Relaxed structures: amorphous La60W33Te7 oxide

A learned potential made each cell by melting and quenching, and DFT then relaxed it at 0 K.

A cell of the glass, with its volume free (La20O67Te2W11), relaxed in r2SCAN+rVV10:
100
Lattice="11.7082 0 0 0 11.7082 0 0 0 11.7082" pbc="T T T"
O 9.386 11.187 0.078
O 8.341 2.912 0.249
O 5.975 4.237 0.302
O 4.18 1.091 0.567
O 1.233 4.272 0.633
O 8.789 5.456 0.656
O 9.234 8.444 0.709
O 0.026 10.149 1.039
O 6.15 10.545 1.039
W 7.461 4.307 1.321
La 7.715 0.852 1.354
W 9.976 9.97 1.35
La 4.328 5.648 1.52
O 11.625 6.833 1.598
O 5.262 7.811 1.942
O 2.002 1.451 1.954
W 4.952 9.577 1.971
W 0.76 5.238 2.073
O 3.266 10.18 2.126
W 4.058 1.493 2.342
O 2.286 6.434 2.273
O 4.195 3.264 2.466
O 10.747 4.569 2.501
O 6.966 5.641 2.496
O 8.959 10.973 2.587
O 7.481 3.056 2.656
La 9.483 6.802 2.739
O 5.687 0.968 2.836
La 1.161 8.655 2.811
O 10.522 9.015 3.005
O 11.245 1.457 3.114
W 1.175 0.94 3.568
O 1.381 4.386 3.574
O 5.502 9.868 3.66
O 4.573 5.724 3.771
O 3.296 0.748 3.908
O 1.086 10.904 4.023
O 8.146 8.124 4.055
O 0.332 6.94 4.338
La 6.057 7.435 4.409
O 2.953 8.423 4.468
La 10.965 3.469 4.718
La 5.683 3.839 4.757
La 9.221 9.997 4.838
La 2.619 6.076 5.035
O 1.199 1.939 5.077
O 9.906 5.687 5.222
La 3.585 10.339 5.224
O 6.712 5.635 5.602
O 3.698 4.031 5.692
O 9.196 0.391 5.758
O 8.968 3.02 5.816
W 11.266 6.719 6.076
O 10.661 8.501 6.088
Te 7.74 1.562 6.195
O 0.645 4.99 6.248
O 5.452 8.731 6.468
O 3.69 1.026 6.714
La 2.249 3.128 7.038
O 1.137 7.375 6.964
O 6.807 3.183 7.128
La 8.328 5.084 7.093
O 7.879 9.838 7.058
O 2.117 10.608 7.241
O 11.423 2.765 7.534
O 3.345 5.894 7.785
O 10.489 6.393 7.778
W 6.645 8.82 7.861
O 7.642 0.913 7.976
O 7.627 7.332 8.023
La 0.218 9.341 8.016
W 3.219 0.114 8.159
O 4.603 10.643 8.254
O 10.992 11.561 8.341
O 1.605 1.189 8.614
W 11.331 1.563 8.84
La 1.056 5.933 9.003
O 5.196 7.738 8.993
O 5.753 4.894 9.074
W 4.482 6.116 9.148
O 2.045 3.886 9.293
O 9.638 1.887 9.439
O 10.121 9.054 9.399
La 8.798 11.094 9.413
O 4.059 1.277 9.453
O 8.674 4.583 9.496
O 6.877 9.652 9.513
La 7.102 2.813 9.552
O 1.847 8.254 9.669
La 9.218 7.086 10.139
O 2.492 10.908 10.224
O 11.077 5.9 10.503
O 0.153 2.033 10.576
La 5.229 11.14 10.559
O 3.61 5.994 10.714
O 7.067 0.729 10.772
La 2.401 2.317 10.886
La 10.305 3.869 11.165
Te 2.288 9.295 11.17
O 4.144 9.098 11.54

A cell of the glass, with its volume free (La20O67Te2W11), relaxed in r2SCAN+rVV10:
100
Lattice="11.87 0 0 0 11.87 0 0 0 11.87" pbc="T T T"
O 7.234 8.856 0.031
La 11.729 2.693 0.51
La 6.793 11.04 0.486
La 8.92 5.045 1.055
O 2.229 2.821 1.356
O 4.876 7.869 1.468
O 4.661 0.935 1.638
O 9.345 2.629 1.629
La 2.878 6.997 1.711
O 11.29 5.918 1.803
O 11.188 0.613 1.895
O 8.417 11.819 2.207
O 7.188 6.036 2.417
W 9.647 1.149 2.61
O 5.767 10.543 2.76
W 1.88 3.412 3.028
W 4.623 0.026 3.147
O 0.104 3.26 3.093
O 2.231 5.141 3.095
O 1.084 7.938 3.243
W 11.492 6.872 3.292
La 6.2 8.212 3.367
O 3.018 11.166 3.439
O 9.194 4.709 3.46
O 10.094 7.938 3.509
O 6.344 3.771 3.827
O 4.316 6.753 4.045
W 7.498 5.08 4.079
O 2.722 2.566 4.327
O 9.743 1.478 4.369
O 5.194 1.003 4.511
O 11.625 5.826 4.736
O 7.727 9.67 4.772
O 7.074 6.64 4.98
O 0.049 11.263 5.112
La 2.005 9.794 5.222
La 10.431 3.712 5.397
O 0.318 2.092 5.585
O 5.232 9.526 5.552
W 3.882 6.209 5.727
La 9.931 9.14 5.727
O 8.037 4.335 5.796
O 4.448 4.433 5.834
La 5.969 2.63 6.147
O 2.195 5.452 6.102
O 2.909 7.804 6.119
O 7.106 0.123 6.245
W 11.362 0.614 6.347
W 6.763 10.234 6.264
O 9.83 7.041 6.613
O 0.231 8.885 6.611
La 2.257 3.227 6.69
O 9.94 11.313 6.773
O 5.112 6.745 6.96
O 10.095 1.96 7.173
La 0.306 6.589 7.184
O 2.692 10.405 7.239
O 11.866 4.213 7.262
O 7.996 9.268 7.319
O 4.022 2.019 7.39
La 7.714 6.383 7.355
O 0.541 0.457 7.775
La 4.155 8.712 8.017
O 5.818 10.435 7.993
O 6.636 1.764 8.343
O 6.55 4.397 8.347
La 8.563 0.455 8.439
La 0.814 9.945 8.709
La 4.63 0.413 8.835
O 1.927 7.645 8.793
O 9.695 5.395 8.897
La 11.029 3.157 9.096
O 2.79 4.947 9.278
O 7.031 7.357 9.382
O 10.806 7.847 9.422
O 10.421 10.679 9.48
O 8.602 2.654 9.719
W 6.906 3.305 9.712
La 8.495 8.95 9.94
O 2.904 10.139 9.852
O 0.471 5.776 9.974
O 4.135 7.405 10.061
W 10.575 6.209 10.228
W 2.507 6.542 10.209
O 5.438 2.47 10.448
O 7.987 11.247 10.436
O 0.996 2.976 10.519
O 2.91 0.878 10.643
O 10.634 1.188 10.84
La 3.224 3.288 10.963
O 7.121 4.536 11.104
O 0.66 10.939 11.121
O 4.902 11.068 11.121
O 10.498 4.473 11.292
Te 10.693 11.243 11.265
La 5.986 6.916 11.435
O 9.392 6.891 11.479
Te 3.029 11.071 11.467
O 1.691 7.443 11.59
O 3.437 5.536 11.762

A cell of the glass, with its volume free (La20O69Te3W11), relaxed in r2SCAN+rVV10:
103
Lattice="11.8988 0 0 0 11.8988 0 0 0 11.8988" pbc="T T T"
O 5.853 6.062 0.056
O 6.744 0.182 0.25
O 8.653 4.052 0.16
O 8.781 6.984 0.246
W 9.742 11.797 0.682
O 6.135 2.68 0.81
O 11.609 4.922 0.756
La 4.462 7.923 1.048
O 4.774 10.37 0.966
O 9.359 1.584 1.304
W 1.69 1.839 1.346
O 2.381 0.158 1.371
O 11.647 7.398 1.596
W 6.509 10.833 1.565
O 11.081 11.048 1.597
O 6.877 8.986 1.705
La 9.528 8.85 1.81
O 2.779 3.134 1.903
La 4.715 4.494 1.865
O 7.244 5.236 1.919
O 8.386 11.148 2.041
O 2.638 8.807 2.075
O 0.128 1.817 2.167
W 11.009 5.691 2.303
La 7.907 3.042 2.499
O 9.946 4.271 2.863
O 4.783 6.417 2.959
O 9.636 6.801 2.998
O 5.834 11.706 2.958
La 3.462 10.711 3.165
O 5.803 3.202 3.48
O 0.352 5.507 3.541
La 6.926 7.071 3.603
La 1.173 8.049 3.748
O 8.399 8.846 4.019
O 10.918 9.22 3.983
La 11.808 11.769 4.042
O 5.015 8.968 4.056
O 2.272 1.413 4.21
O 1.617 10.308 4.463
La 4.877 1.681 4.898
O 11.533 2.467 4.907
O 8.652 2.665 5.014
W 9.771 8.142 5.1
O 9.734 11.775 5.144
O 6.978 0.438 5.327
La 10.307 4.543 5.305
O 8.716 6.569 5.381
O 4.386 11.209 5.388
O 11.268 7.044 5.461
O 2.298 7.196 5.515
Te 1.374 2.237 5.716
Te 5.707 9.667 5.684
W 8.558 1.027 5.79
O 3.894 3.952 5.853
O 6.345 7.602 5.879
La 4.282 6.443 6.203
O 0.77 0.538 6.291
O 9.432 8.851 6.677
O 3.239 1.566 6.874
O 4.425 9.08 6.994
La 2.614 11.01 7.009
O 5.739 2.273 7.151
O 11.641 4.67 7.303
La 0.976 6.896 7.344
O 8.975 4.673 7.368
O 8.636 1.1 7.582
Te 4.167 3.259 7.587
O 0.967 9.313 7.582
La 7.842 7.094 7.68
O 5.576 4.838 7.814
O 6.999 9.688 8.106
O 2.999 6.151 8.165
La 7.407 3.329 8.547
W 10.476 4.88 8.708
O 9.962 6.584 8.836
O 5.773 7.501 8.776
O 4.337 10.797 8.968
W 5.438 9.338 9.197
W 0.396 9.633 9.347
O 10.601 10.155 9.276
O 1.52 11.132 9.27
O 9.688 3.39 9.5
O 0.38 7.745 9.453
La 8.384 11.082 9.465
La 4.546 5.858 9.872
O 7.179 1.325 9.962
O 11.754 4.903 10.021
O 7.535 5.461 10.054
O 5.464 3.32 10.228
O 4.149 8.626 10.471
O 6.485 9.892 10.54
O 10.306 0.615 11.005
O 4.279 0.994 11.132
O 1.042 9.433 11.117
La 3.01 10.814 11.093
W 5.855 1.797 11.16
La 10.749 2.967 11.542
La 0.961 6.799 11.494
O 1.226 2.199 11.573
O 9.039 10.335 11.676
W 7.696 5.607 11.892
O 3.091 6.202 11.875

A cell of the glass, with its volume free (La20O67Te2W11), relaxed in r2SCAN+rVV10:
100
Lattice="11.743 0 0 0 11.743 0 0 0 11.743" pbc="T T T"
W 1.077 5.854 0.048
O 5.296 4.15 0.107
O 5.105 7.004 0.095
O 6.504 9.662 0.445
La 9.363 5.968 0.453
W 6.155 2.677 0.575
O 1.376 8.233 0.587
O 10.144 8.715 0.627
W 1.957 10.084 0.699
O 9.663 0.849 1.003
O 9.8 3.791 1.028
O 2.693 0.073 1.063
O 3.662 9.435 1.058
La 8.757 10.508 1.077
O 2.283 5.302 1.395
La 2.304 2.44 1.457
O 11.577 6.173 1.46
O 7.588 6.876 1.711
La 4.865 11.386 1.764
O 4.743 2.311 1.973
O 7.259 3.095 1.966
O 0.797 10.376 2.08
La 3.641 7.25 2.188
O 7.032 0.255 2.349
La 11.3 8.336 2.587
La 9.825 2.335 2.77
O 0.509 3.182 2.786
O 8.573 8.875 3.129
O 5.704 8.066 3.313
W 7.354 7.439 3.426
O 1.797 7.5 3.461
La 0.705 5.43 3.664
O 10.371 6.519 3.784
O 9.032 11.625 3.822
O 2.284 1.487 3.87
La 5.836 3.563 3.86
O 4.27 5.556 3.931
O 7.349 5.628 4.033
O 4.065 10.622 3.973
W 7.346 0.506 4.133
O 11.518 0.908 4.052
O 5.479 1.022 4.422
La 1.488 10.954 4.351
O 7.886 2.213 4.594
W 0.804 2.376 4.622
O 11.454 9.566 4.672
O 10.853 3.409 4.95
O 1.947 3.832 5.047
O 6.893 10.839 5.228
O 7.755 7.813 5.332
La 9.243 9.754 5.392
La 9.345 5.79 5.604
Te 3.654 5.475 5.733
W 4.729 11.15 5.657
O 4.552 3.822 5.936
O 3.014 11.566 6.141
O 0.383 6.072 6.193
O 0.791 1.768 6.376
O 4.902 9.563 6.426
Te 0.398 7.934 6.595
O 10.269 7.909 6.645
O 4.904 6.372 6.81
O 9.453 11.736 6.786
O 5.3 0.6 7.021
La 10.16 2.184 7.021
La 3.257 2.111 7.095
La 6.421 8.012 7.379
O 9.869 4.484 7.536
O 7.973 6.192 7.597
O 8.04 9.806 7.905
O 7.688 3.126 7.958
O 10.955 10.235 8.336
O 0.565 7.599 8.441
W 9.313 10.916 8.563
O 2.072 3.847 8.659
W 8.051 4.738 8.692
La 0.039 5.214 8.69
O 4.752 2.801 8.795
O 2.189 1.074 9.021
O 8.955 0.95 9.087
La 6.333 1.367 9.125
O 11.502 2.687 9.077
O 6.509 5.145 9.486
O 5.586 8.665 9.594
W 1.478 2.396 9.933
La 4.139 4.759 9.869
O 9.278 4.738 10.049
La 11.347 8.879 10.344
O 9.249 10.407 10.351
O 2.306 6.297 10.529
O 11.329 6.562 10.698
O 7.832 7.44 10.721
O 1.325 10.452 10.826
La 9.943 2.33 11.016
O 7.439 2.687 10.967
O 2.907 2.989 10.986
O 0.598 4.249 11.134
W 6.273 8.169 11.158
O 0.663 1.663 11.399
O 5.605 1.028 11.572

A cell of the glass, with its volume free (La20O67Te2W11), relaxed in r2SCAN+rVV10:
100
Lattice="11.9487 0 0 0 11.9487 0 0 0 11.9487" pbc="T T T"
W 5.469 10.518 0.104
La 9.402 2.95 0.419
Te 10.213 10.168 0.432
O 7.004 3.189 0.548
La 3.078 5.269 0.47
O 11.733 2.511 0.586
O 11.885 9.501 0.83
La 2.091 8.728 0.931
O 5.919 8.867 1.012
O 8.991 0.756 1.124
O 2.564 2.852 1.122
La 10.981 6.96 1.152
O 9.056 9.073 1.493
O 5.748 11.52 1.54
O 9.61 4.959 1.702
Te 5.605 2.766 1.774
W 0.955 3.024 1.842
O 7.564 6.577 1.849
O 4.91 4.529 1.883
O 3.162 6.927 2.045
O 0.889 4.818 2.104
O 2.456 10.526 2.473
O 10.526 11.038 2.456
O 10.097 2.392 2.782
O 0.285 7.84 2.816
W 9.594 0.634 2.87
La 7.175 9.945 2.868
La 5.355 6.778 3.047
W 8.597 5.675 3.144
O 6.627 2.729 3.298
O 0.871 2.231 3.418
O 7.99 0.241 3.627
O 9.648 7.036 3.627
O 4.816 9.546 3.587
La 1.784 6.501 3.961
W 3.214 10.206 4.044
O 7.007 5.466 4.107
O 9.21 4.327 4.308
La 11.002 9.101 4.347
O 6.862 8.18 4.423
O 10.431 0.58 4.637
O 8.76 9.777 4.719
O 3.897 6.159 4.805
O 2.441 8.785 4.791
O 0.841 10.922 4.751
O 3.546 11.706 4.992
La 10.996 2.968 5.072
O 0.635 4.821 5.317
La 7.158 3.449 5.498
O 0.171 7.377 5.745
W 7.799 8.433 5.989
La 8.588 11.829 6.018
O 4.982 3.491 6.091
W 0.414 11.709 6.291
O 0.476 1.543 6.392
O 9.535 8.07 6.454
O 6.668 1.136 6.563
La 4.381 1.259 6.602
O 9.201 2.191 6.717
W 11.935 5.87 6.741
O 7.136 6.929 6.737
O 10.864 10.808 6.843
O 10.461 4.813 6.855
La 3.92 5.309 6.864
O 7.203 9.858 6.932
O 1.651 11.248 7.453
O 1.475 5.502 7.704
O 7.676 3.83 8.042
O 4.438 11.513 8.147
O 3.26 3.018 8.239
La 8.799 6.06 8.276
O 11.216 6.894 8.303
O 8.751 0.221 8.449
W 8.442 2.098 8.483
O 3.42 7.321 8.452
O 5.416 5.723 8.745
La 10.48 9.187 8.781
La 6.543 11.225 9.007
O 8.521 8.168 9.143
O 6.867 1.778 9.39
La 1.273 7.03 9.65
O 0.893 9.265 9.615
La 2.814 10.893 9.602
O 5.631 8.645 9.749
O 9.491 2.667 9.806
W 4.702 7.128 9.776
W 2.789 2.869 9.953
O 2.153 1.224 10.218
La 6.487 4.152 10.27
O 1.722 4.232 10.39
O 8.275 5.581 10.524
O 5.019 11.756 10.741
O 4.243 3.303 10.918
O 3.263 7.241 10.979
O 5.501 6.197 11.236
O 10.083 8.617 11.174
O 7.13 10.316 11.201
La 7.658 7.778 11.418
O 3.703 9.908 11.728
O 0.9 6.713 11.943

A cell of the glass, with its volume free (La20O69Te3W11), relaxed in r2SCAN+rVV10:
103
Lattice="11.7247 0 0 0 11.7247 0 0 0 11.7247" pbc="T T T"
La 3.425 4.66 0.048
O 2.661 10.539 0.184
O 9.73 9.337 0.394
La 0.104 2.325 0.841
O 9.444 6.671 0.761
La 4.644 1.094 0.975
W 10.95 7.949 1.072
O 5.083 8.722 1.244
O 10.194 3.905 1.29
O 2.704 7.12 1.338
W 8.411 2.661 1.425
O 9.706 1.305 1.54
O 7.701 4.4 1.526
O 6.883 1.718 1.635
La 7.618 7.91 1.752
O 0.361 9.21 1.818
O 1.928 3.511 1.979
O 5.217 6.023 2.094
O 0.031 6.611 2.086
O 7.597 10.306 2.146
W 4.228 7.503 2.194
O 0.531 0.438 2.307
La 10.111 10.852 2.254
O 4.562 3.191 2.518
O 9.772 8.308 2.769
O 2.999 1.044 2.961
La 9.85 5.518 3.049
Te 2.936 2.91 3.403
O 8.6 2.936 3.462
O 7.672 6.41 3.505
La 6.543 4.27 3.567
La 1.186 7.921 3.792
O 3.665 8.024 3.813
O 6.32 8.747 3.805
W 1.349 11.636 3.838
O 2.524 10.284 3.9
W 7.143 10.435 3.932
O 11.041 3.469 4.157
O 2.364 5.677 4.167
O 8.814 11.176 4.246
O 5.811 11.588 4.23
O 11.605 10.664 4.322
O 11.548 6.099 4.97
O 1.502 1.104 5.165
W 9.664 3.209 5.274
O 8.598 4.699 5.343
Te 1.246 4.841 5.401
O 6.377 2.642 5.488
La 4.4 9.689 5.544
O 5.526 5.102 5.671
La 7.106 7.232 5.741
O 7.321 9.893 5.78
O 9.392 1.498 5.895
O 0.931 8.798 6.056
La 9.978 10.032 6.143
O 9.301 7.83 6.158
O 3.446 3.381 6.29
O 4.819 7.838 6.434
W 5.209 3.525 6.634
La 7.2 0.686 6.737
O 10.527 3.705 6.818
O 1.652 5.833 6.941
O 2.826 10.535 7.076
La 2.669 1.251 7.348
La 10.842 6.65 7.271
O 0.375 11.279 7.492
O 5.172 1.845 7.631
W 1.295 9.635 7.672
O 5.732 10.804 7.889
La 3.895 6.404 8.019
O 11.207 8.809 8.069
O 9.305 11.126 8.059
O 0.957 2.548 8.246
O 5.494 4.376 8.22
O 6.55 7.024 8.21
La 10.374 1.549 8.266
O 8.067 1.97 8.364
O 2.28 8.197 8.415
O 11.627 5.368 9.147
O 2.712 4.229 9.323
O 2.831 0.376 9.436
O 9.162 7.215 9.412
W 0.933 3.942 9.506
W 5.907 10.443 9.632
O 1.171 10.071 9.679
La 6.515 2.835 9.82
Te 7.342 6.971 9.865
O 7.479 9.638 9.945
La 10.132 9.738 9.852
O 7.567 5.097 10.064
O 4.634 9.314 10.056
O 11.104 2.935 10.185
O 3.792 6.498 10.395
O 5.826 0.235 10.613
La 2.465 8.323 10.838
W 1.763 11.649 10.818
O 11.658 0.194 10.991
La 9.78 4.903 10.953
O 11.716 7.758 11.153
O 8.45 2.75 11.3
O 1.126 4.263 11.33
O 4.8 2.889 11.411
O 2.237 1.455 11.723
